Relaxed structures: amorphous Si55B32La13 oxynitride with 28% N

A learned potential made each cell by melting and quenching, and DFT then relaxed it at 0 K.

A cell of the glass, with its volume free (B12La5N17O44Si22), relaxed in r2SCAN+rVV10:
100
Lattice="11.0742 0 0 0 11.0742 0 0 0 11.0742" pbc="T T T"
La 7.003 0.352 0.102
O 1.205 7.925 0.054
O 4.668 1.418 0.216
Si 6.037 7.973 0.199
B 9.005 2.486 0.253
N 7.337 8.979 0.292
Si 0.219 9.085 0.676
B 6.633 3.84 0.924
B 1.801 0.56 1.016
N 7.74 2.916 0.958
Si 2.973 4.009 1.149
N 9.931 3.164 1.172
O 9.071 7.054 1.205
N 0.889 10.481 1.297
Si 5.28 5.481 1.377
O 1.39 4.348 1.482
N 3.623 5.504 1.453
O 5.878 7.001 1.48
O 1.16 1.784 1.569
Si 4.175 1.355 1.793
O 2.994 0.306 1.873
Si 0.382 3.114 1.886
B 8.734 3.428 1.943
O 3.633 2.848 2.154
N 6.105 4.249 2.242
O 5.585 0.811 2.397
N 10.868 8.572 2.376
La 1.984 6.74 2.721
Si 9.577 7.476 2.686
Si 0.557 10.042 2.889
N 8.536 3.974 3.248
O 3.837 7.803 3.179
O 10.24 6.132 3.383
O 0.083 3.581 3.458
O 8.381 8.161 3.543
O 10.85 0.236 3.688
Si 6.856 3.82 3.701
O 7.419 10.74 3.847
O 1.731 9.658 3.924
Si 6.162 0.746 3.954
Si 9.96 4.588 3.958
O 6.721 2.251 4.17
Si 7.53 9.207 4.459
B 0.456 0.837 4.63
Si 4.62 7.708 4.566
N 5.947 8.76 4.826
O 6.317 4.752 4.893
N 4.936 0.329 5.013
O 1.622 7.336 5.177
B 4.998 5.011 5.337
Si 1.964 8.878 5.34
N 4.47 6.311 5.402
O 9.893 4.647 5.546
O 3.642 8.914 5.562
N 1.166 1.212 5.652
O 4.167 3.984 5.742
O 8.399 9.352 5.839
Si 5.036 9.915 5.78
La 3.717 1.951 6.376
O 1.31 9.737 6.522
B 8.751 8.39 6.74
Si 0.738 0.149 6.967
Si 10.543 4.509 7.049
O 1.047 4.61 7.038
O 10.063 8.271 7.108
O 5.999 2.043 7.259
La 2.871 6.012 7.305
O 7.816 7.522 7.27
O 10.283 0.241 7.353
N 5.272 9.982 7.42
O 9.798 3.369 7.846
O 9.842 5.974 7.757
B 10.69 7.258 7.789
La 8.536 1.568 8.009
B 6.353 10.174 8.119
O 1.784 0.609 8.171
Si 8.313 6.427 8.379
B 5.645 2.004 8.547
N 0.792 7.228 8.45
O 4.578 5.126 8.614
O 7.272 5.243 8.623
O 4.207 1.932 8.812
O 7.356 10.461 8.855
N 3.175 8.118 9.139
B 1.684 0.044 9.454
O 6.543 1.916 9.543
Si 5.852 5.427 9.502
Si 1.53 8.269 9.483
O 1.085 9.873 9.555
O 8.751 7.165 9.73
O 5.889 7.048 9.926
B 3.994 8.577 10.024
Si 3.455 1.893 10.261
O 9.076 1.486 10.451
N 2.203 0.765 10.558
O 3.025 3.386 10.716
O 9.928 9.178 10.903
N 5.972 4.67 11.028
Si 8.718 8.104 11.05
O 4.732 9.03 11.001

A cell of the glass, with its volume free (B13La5N18O44Si22), relaxed in r2SCAN+rVV10:
102
Lattice="10.877 0 0 0 10.877 0 0 0 10.877" pbc="T T T"
La 9.353 1.036 0.014
O 10.333 3.076 0.017
O 5.792 8.39 0.499
O 0.248 10.231 0.534
Si 2.467 4.296 0.601
O 9.401 5.469 0.627
O 7.418 10.586 0.7
Si 1.134 6.916 0.78
O 2.707 7.391 0.89
O 4.583 1.313 0.997
Si 10.511 4.331 0.996
O 3.786 5.248 1.023
N 1.117 5.213 1.085
Si 7.856 5.251 1.063
O 2.788 2.872 1.297
B 3.719 6.622 1.295
B 0.04 9.421 1.615
B 3.929 2.253 1.826
B 5.311 8.39 1.788
O 7.727 3.728 1.885
N 0.312 8 1.872
N 7.303 6.372 2.14
O 4.674 7.134 2.123
N 8.967 1.3 2.411
O 10.256 3.799 2.513
O 5.352 9.422 2.609
La 6.222 0.594 2.764
N 10.283 9.946 2.809
Si 8.905 2.944 2.856
N 4.5 2.541 3.092
La 5.47 4.976 3.11
B 9.532 0.27 3.289
Si 10.479 8.357 3.468
Si 7.764 6.8 3.654
O 9.218 7.452 3.865
O 2.824 10.343 4.235
O 6.54 7.597 4.387
N 8.62 3.201 4.493
O 7.566 5.44 4.585
N 9.398 0.31 4.713
O 7.286 9.994 4.653
Si 4.185 2.988 4.751
N 3.813 4.672 4.792
O 0.403 8.473 4.924
B 8.065 0.219 5.145
B 8.409 4.496 5.096
O 5.077 0.665 5.158
La 0.843 0.071 5.422
O 1.902 6.548 5.395
Si 3.92 10.411 5.385
N 0.427 2.523 5.477
O 5.666 2.884 5.457
Si 6.507 8.806 5.46
O 3.016 2.227 5.64
O 7.347 1.166 5.774
Si 9.725 2.948 5.82
O 4.938 9.126 5.815
B 5.974 1.561 5.996
Si 3.022 5.509 6.006
N 9.241 4.579 6.241
Si 0.802 7.428 6.163
Si 1.746 2.936 6.344
O 10.299 6.852 6.731
O 3.023 10.593 6.745
O 7.407 8.503 6.785
N 2.055 4.478 6.996
O 3.883 6.412 7.048
O 9.239 2.255 7.189
O 5.737 1.522 7.441
Si 9.506 5.655 7.508
O 1.48 8.079 7.52
N 9.958 0.001 7.575
B 9.069 1.063 7.761
B 4.948 6.334 7.925
O 1.449 2.388 8.029
B 9.881 9.732 8.244
O 5.441 5.104 8.331
N 8.043 6.225 8.311
Si 7.159 7.798 8.271
N 5.514 7.521 8.405
La 3.925 9.394 8.411
Si 1.255 4.217 8.467
O 10.658 4.875 8.495
Si 6.698 2.053 8.621
O 7.395 3.521 8.572
O 8.027 1.029 8.744
N 10.039 8.643 8.941
Si 6.946 5.019 8.983
Si 0.795 8.339 9.062
O 7.376 9.012 9.386
O 3.665 1.354 9.547
Si 2.247 2.065 9.518
N 1.832 9.563 9.624
N 2.172 3.784 9.858
O 5.943 1.991 10.05
O 0.893 7.031 10.049
O 5.243 10.569 10.11
O 1.218 1.037 10.263
B 4.857 1.126 10.402
B 1.226 10.518 10.402
O 6.911 5.127 10.619
Si 6.532 9.643 10.628

A cell of the glass, with its volume free (B13La6N17O45Si21), relaxed in r2SCAN+rVV10:
102
Lattice="11.0543 0 0 0 11.0543 0 0 0 11.0543" pbc="T T T"
N 3.832 0.541 0.087
Si 2.374 10.705 0.052
Si 5.282 10.749 0.194
Si 9.936 2.653 0.443
Si 1.676 4.137 0.398
B 0.952 8.734 0.518
N 2.477 9.002 0.455
O 8.537 10.723 0.646
O 2.882 3.054 0.671
O 0.321 3.356 0.755
O 5.098 9.228 0.756
O 4.516 6.806 0.852
La 7.164 7.567 0.885
O 1.382 0.292 1.198
N 7.454 4.892 1.17
Si 3.828 8.257 1.24
O 6.181 0.46 1.324
La 4.824 4.622 1.454
O 1.906 5.324 1.479
N 0.273 9.152 1.718
Si 7.494 10.764 1.875
N 9.249 2.675 2.005
B 0.695 10.457 2.083
Si 8.22 4.061 2.413
O 7.281 9.341 2.566
O 8.531 7.257 2.769
B 2.052 5.2 2.878
N 3.686 8.332 2.918
O 8.116 0.439 3.22
Si 8.586 1.956 3.413
N 3.301 4.845 3.372
O 9.102 5.007 3.389
N 0.465 10.989 3.436
La 0.916 2.405 3.545
O 7.392 3.096 3.506
B 9.188 6.36 3.472
O 0.835 5.171 3.588
La 9.799 9.218 3.728
B 2.898 8.912 3.752
B 1.765 10.924 4.106
N 2.604 0.971 4.209
O 10.123 6.871 4.376
O 9.709 1.898 4.559
O 2.146 9.582 4.575
O 4.494 2.883 4.768
Si 3.565 4.215 4.907
Si 0.195 5.818 4.968
O 5.52 7.337 5.24
O 5.08 0.355 5.258
Si 3.873 1.4 5.271
La 6.244 9.49 5.256
O 2.104 3.711 5.466
O 1.273 6.866 5.544
O 10.492 4.781 5.915
B 4.482 6.888 5.908
O 0.669 1.979 6.004
N 4.266 5.354 6.008
O 8.608 9.303 6.113
Si 10.127 1.813 6.208
B 1.805 2.749 6.615
B 9.328 4.329 6.691
N 3.572 7.684 6.723
O 9.871 0.333 6.761
N 3.093 1.87 6.797
N 9.16 2.934 6.906
Si 1.924 7.343 6.955
B 4.746 4.866 7.171
N 8.418 5.185 7.363
Si 8.79 10.335 7.369
N 5.204 9.448 7.473
O 7.281 11.053 7.458
O 1.171 8.667 7.593
B 4.071 8.668 7.706
O 1.319 3.457 7.763
O 1.72 6.092 7.931
B 3.776 1.76 8.021
O 5.089 1.196 8.125
O 5.237 4.405 8.212
Si 5.837 10.775 8.242
La 7.296 3.032 8.366
Si 1.048 4.794 8.58
Si 9.159 5.898 8.639
O 9.526 7.472 8.551
O 3.315 8.719 8.904
O 10.57 5.113 8.998
Si 1.72 9.09 9.105
N 9.293 10.079 9.063
O 3.278 2.294 9.194
O 1.764 10.684 9.573
O 7.884 1.352 9.681
Si 9.858 8.551 9.73
O 6.054 10.513 9.851
O 1.835 4.71 10.004
O 8.096 5.723 9.996
Si 8.943 0.302 10.215
N 0.486 8.475 10.21
O 8.982 3.675 10.644
O 10.206 1.278 10.714
Si 3.899 2.2 10.676
O 5.278 2.97 10.923
B 8.18 4.762 10.983
O 8.986 8.165 11.012

A cell of the glass, with its volume free (B12La5N17O44Si22), relaxed in r2SCAN+rVV10:
100
Lattice="10.935 0 0 0 10.935 0 0 0 10.935" pbc="T T T"
B 7.605 0.099 0.292
N 6.717 9.87 0.313
La 2.184 8.147 0.367
O 1.315 3.402 0.574
O 6.777 7.141 0.674
O 9.896 9.433 0.865
B 9.148 4.439 1.014
O 10.423 5.021 0.999
N 4.801 5.08 1.005
Si 5.155 9.945 1.077
O 3.652 2.379 1.314
O 7.711 0.889 1.438
La 6.353 3.052 1.745
O 4.76 8.463 1.723
O 10.065 1.515 1.823
Si 2.28 3.134 1.811
B 7.389 6.981 1.878
O 8.684 7.373 2.046
O 5.052 0.187 2.126
B 8.861 1.201 2.17
O 8.626 4.023 2.23
Si 9.576 8.697 2.267
O 2.369 9.673 2.397
Si 4.076 5.347 2.482
O 2.689 4.484 2.62
O 1.674 2.141 2.922
O 6.664 6.481 2.922
B 4.49 8.035 2.995
N 0.09 8.233 3.064
O 8.716 9.732 3.138
N 3.614 6.896 3.207
La 3.513 0.816 3.61
O 8.51 1.327 3.599
La 10.517 3.01 3.604
Si 1.393 9.233 3.567
N 5.234 4.717 3.711
B 0.011 6.992 3.85
B 6.378 5.558 3.891
O 1.117 6.214 4.044
O 4.999 8.74 4.058
O 5.441 2.164 4.27
Si 8.322 10.783 4.283
O 9.784 6.663 4.467
O 1.196 10.626 4.488
Si 2.54 6.835 4.599
O 6.803 10.492 4.7
Si 4.883 3.508 4.933
O 3.217 3.336 4.992
O 7.099 5.433 5.049
N 2.077 8.444 5.013
Si 6.119 9.098 5.16
O 7.271 7.997 5.425
O 10.232 4.547 5.524
B 9.691 5.766 5.522
O 9.308 10.584 5.535
O 10.816 1.857 5.74
O 3.01 5.894 5.82
Si 1.812 9.92 5.888
O 3.272 10.658 6.141
Si 7.406 6.573 6.197
Si 3.096 4.32 6.336
Si 10.367 0.487 6.43
N 4.825 4.03 6.64
O 8.941 6.21 6.614
N 5.346 9.335 6.615
B 4.307 10.25 6.983
N 0.678 10.377 7.057
O 1.95 3.907 7.312
N 6.335 6.349 7.461
La 10.72 3.54 7.649
O 9.498 1.002 7.777
Si 5.604 4.84 7.918
O 7.495 10.185 8.136
Si 5.976 9.587 8.203
N 4.558 10.603 8.354
B 0.699 9.974 8.508
B 5.643 6.894 8.636
O 6.82 3.931 8.661
Si 8.89 10.775 8.78
N 4.794 5.82 9.126
N 10.275 9.806 9.077
N 5.916 8.195 9.214
N 1.898 9.746 9.236
O 0.116 4.634 9.449
Si 3.291 10.624 9.516
B 7.53 4.086 9.763
O 3.06 1.23 9.942
O 3.735 3.667 9.867
O 8.51 8.161 9.975
O 8.399 0.468 10.188
Si 10.014 8.666 10.327
Si 3.858 5.186 10.511
O 0.182 7.558 10.495
Si 7.009 8.317 10.521
Si 4.081 2.286 10.609
O 5.652 2.018 10.739
N 8.265 4.205 10.804
N 2.285 5.81 10.838
Si 0.824 4.872 10.86
O 3.985 9.918 10.852

A cell of the glass, with its volume free (B13La4N17O44Si22), relaxed in r2SCAN+rVV10:
100
Lattice="11.0871 0 0 0 11.0871 0 0 0 11.0871" pbc="T T T"
B 6.326 3.624 0.206
Si 4.857 8.334 0.306
O 5.563 0.958 0.466
N 8.325 8.189 0.507
Si 4.173 0.199 0.741
O 0.775 1.691 0.734
Si 10.226 1.959 0.663
O 4.253 9.716 0.96
B 6.649 1.418 1.174
O 10.816 4.912 1.269
N 6.74 2.896 1.355
O 5.483 7.596 1.584
O 7.449 0.481 1.726
B 8.547 7.352 1.668
O 5.337 4.976 2.049
O 3.59 0.751 2.208
O 7.684 6.405 2.169
N 9.724 1.894 2.291
N 9.896 7.398 2.265
Si 6.078 6.393 2.44
N 10.005 10.357 2.353
Si 10.772 5.913 2.546
Si 8.858 0.446 2.588
O 1.254 6.352 2.556
La 0.999 0.751 2.834
Si 5.948 3.64 2.787
O 1.116 8.931 2.889
Si 10.493 8.879 2.902
B 4.544 1.139 3.208
O 4.89 2.449 3.209
O 3.421 7.484 3.35
Si 1.83 7.548 3.434
O 10.282 5.135 3.845
O 5.094 0.231 4.054
O 8.242 0.508 4.138
N 5.818 6.6 4.131
O 1.721 2.43 4.219
La 9.059 3.359 4.212
N 6.759 4.205 4.152
O 10.326 8.824 4.534
Si 4.441 7.49 4.622
B 5.452 10.114 4.655
O 4.534 9.121 4.836
B 6.279 5.376 4.858
O 1.461 7.239 4.999
B 2.263 3.3 5.061
O 2.058 4.65 5.14
B 7.978 10.641 5.097
N 6.758 9.874 5.216
O 10.033 2.15 5.868
Si 2.223 6.094 5.873
O 3.234 2.817 6.028
N 3.823 6.65 6.022
Si 10.312 9.465 5.989
O 8.918 10.311 6.048
O 6.204 5.43 6.246
O 8.125 7.711 6.403
O 0.362 10.494 6.506
Si 6.949 8.838 6.641
B 3.259 2.008 7.024
Si 5.152 6.332 7.137
O 10.509 8.27 7.087
O 1.483 6.057 7.34
Si 10.458 2.387 7.356
O 0.386 3.686 7.477
O 9.882 5.798 7.466
Si 9.265 7.308 7.487
N 5.71 7.922 7.468
O 6.943 9.927 7.893
Si 0.226 5.208 8.018
N 3.238 1.322 8.112
O 0.392 1.355 8.146
Si 0.374 10.787 8.149
O 9.193 2.53 8.38
O 4.754 5.546 8.467
Si 5.747 9.147 8.72
O 4.37 9.999 8.782
O 10.015 10.404 8.83
O 8.717 7.713 8.939
N 1.696 10.118 8.894
Si 3.116 10.982 9.019
B 4.771 4.596 9.512
La 1.793 7.652 9.478
B 9.436 2.313 9.716
N 0.551 5.243 9.656
O 3.551 4.049 9.794
La 1.799 2.842 9.859
B 9.209 10.855 9.86
N 5.944 4.218 10.226
N 6.14 8.788 10.339
O 8.137 10.145 10.271
Si 9.396 7.519 10.422
N 9.426 1.074 10.457
O 10.921 7.981 10.457
O 3.197 0.562 10.584
N 9.986 3.275 10.645
O 9.175 5.914 10.649
O 3.677 7.584 10.637
Si 10.412 4.901 10.786
B 7.495 9.059 10.793

A cell of the glass, with its volume free (B13La6N17O45Si21), relaxed in r2SCAN+rVV10:
102
Lattice="10.9761 0 0 0 10.9761 0 0 0 10.9761" pbc="T T T"
La 9.145 8.468 0.119
O 6.819 4.506 0.322
N 0.419 9.142 0.409
O 3.551 5.074 0.542
O 0.998 4.34 0.652
O 5.223 10.398 0.678
B 10.887 1.856 0.835
O 1.147 1.253 1.001
Si 6.825 5.923 1.03
N 2.696 8.843 0.961
O 8.002 2.36 1.102
La 5.602 2.52 1.051
Si 2.409 4.373 1.532
B 1.323 9.248 1.531
O 7.711 9.499 1.504
O 8.264 6.483 1.616
Si 3.938 9.796 1.572
Si 6.3 10.031 1.924
O 10.263 2.346 1.953
N 3.109 2.92 1.957
B 8.897 2.298 2.103
Si 2.29 1.497 2.2
O 5.86 5.881 2.326
N 3.24 0.1 2.409
O 6.468 0.546 2.628
O 1.985 5.495 2.643
N 5.11 9.053 2.72
O 9.853 8.066 2.826
N 1.072 9.57 2.922
Si 8.842 6.814 3.161
O 8.493 2.108 3.426
B 5.45 5.438 3.532
O 1.672 1.271 3.731
O 4.221 4.864 3.655
Si 7.023 1.54 3.803
Si 2.172 10.609 3.842
O 5.897 2.654 3.92
N 9.356 5.429 3.878
Si 10.797 8.925 3.893
Si 2.847 5.787 3.971
O 3.424 7.299 4.012
O 7.688 7.599 4.036
Si 4.405 8.593 4.194
B 9.871 4.6 4.722
O 6.123 5.625 4.71
O 3.364 9.732 4.685
N 9.93 10.401 4.735
B 8.707 10.856 4.936
N 7.491 0.457 5.132
O 0.208 7.902 5.052
Si 6.727 7.051 5.203
O 1.216 10.373 5.302
La 4.019 3.075 5.43
N 2.296 5.17 5.384
B 0.083 0.145 5.494
N 5.468 8.177 5.534
N 10.547 3.834 5.633
B 6.5 0.073 6.123
O 5.285 0.691 6.057
N 0.171 1.389 6.197
Si 1.029 4.599 6.283
N 2.742 1.125 6.507
B 10.226 2.558 6.483
B 1.52 1.817 6.6
O 7.483 6.807 6.59
La 1.661 8.345 6.708
O 6.723 10.032 7.008
N 1.628 3.224 7.127
Si 5.513 8.921 7.101
Si 4.021 0.371 7.151
O 0.531 5.889 7.252
O 4.08 9.694 7.287
O 5.218 3.229 7.364
O 9.402 2.534 7.513
O 10.88 9.578 7.519
O 8.964 5.261 7.596
B 7.79 5.946 7.585
Si 10.209 6.118 8.236
O 5.768 8.04 8.424
B 9.971 9.027 8.407
O 4.56 0.931 8.581
B 1.893 3.189 8.555
Si 5.271 2.4 8.729
O 6.984 5.725 8.665
N 9.776 7.632 8.674
O 2.046 8.94 9.122
O 1.847 2.029 9.199
N 2.174 4.503 9.214
O 4.473 5.956 9.279
Si 5.878 6.716 9.334
O 9.437 9.944 9.317
La 0.633 0.125 9.439
O 6.627 2.142 9.56
O 10.497 5.151 9.592
La 8.624 3.177 9.685
O 4.464 3.282 9.895
Si 3.68 4.712 9.938
Si 1.024 5.195 10.253
O 1.437 6.734 10.495
O 10.297 1.8 10.585
Si 1.739 8.338 10.577
O 6.408 7.053 10.852
